Relaxed crystal structures

LiAgF4 (I4/mcm), relaxed in r2SCAN:
{"group": "I4/mcm", "cell": {"a": 5.291, "c": 10.03}, "sites": [["Li", "4a", 0, 0, 0.25], ["Ag", "4d", 0, 0.5, 0], ["F", "16l", 0.1857, 0.6857, 0.1337]]}

LiCuF4 (I4/mcm), relaxed in r2SCAN:
{"group": "I4/mcm", "cell": {"a": 5.123, "c": 9.548}, "sites": [["Li", "4a", 0, 0, 0.25], ["Cu", "4d", 0, 0.5, 0], ["F", "16l", 0.1746, 0.6746, 0.1282]]}

LiAsF6 (R-3m), relaxed in r2SCAN:
{"group": "R-3m", "cell": {"a": 8.678, "c": 5.394}, "sites": [["Li", "3a", 0, 0, 0], ["As", "3b", 0, 0, 0.5], ["F", "18h", 0.0923, 0.1846, 0.6947]]}

LiBF4 (I-42m), relaxed in r2SCAN:
{"group": "I-42m", "cell": {"a": 4.152, "c": 7.179}, "sites": [["B", "2a", 0, 0, 0], ["Li", "2b", 0, 0, 0.5], ["F", "8i", 0.1969, 0.1969, 0.1104]]}
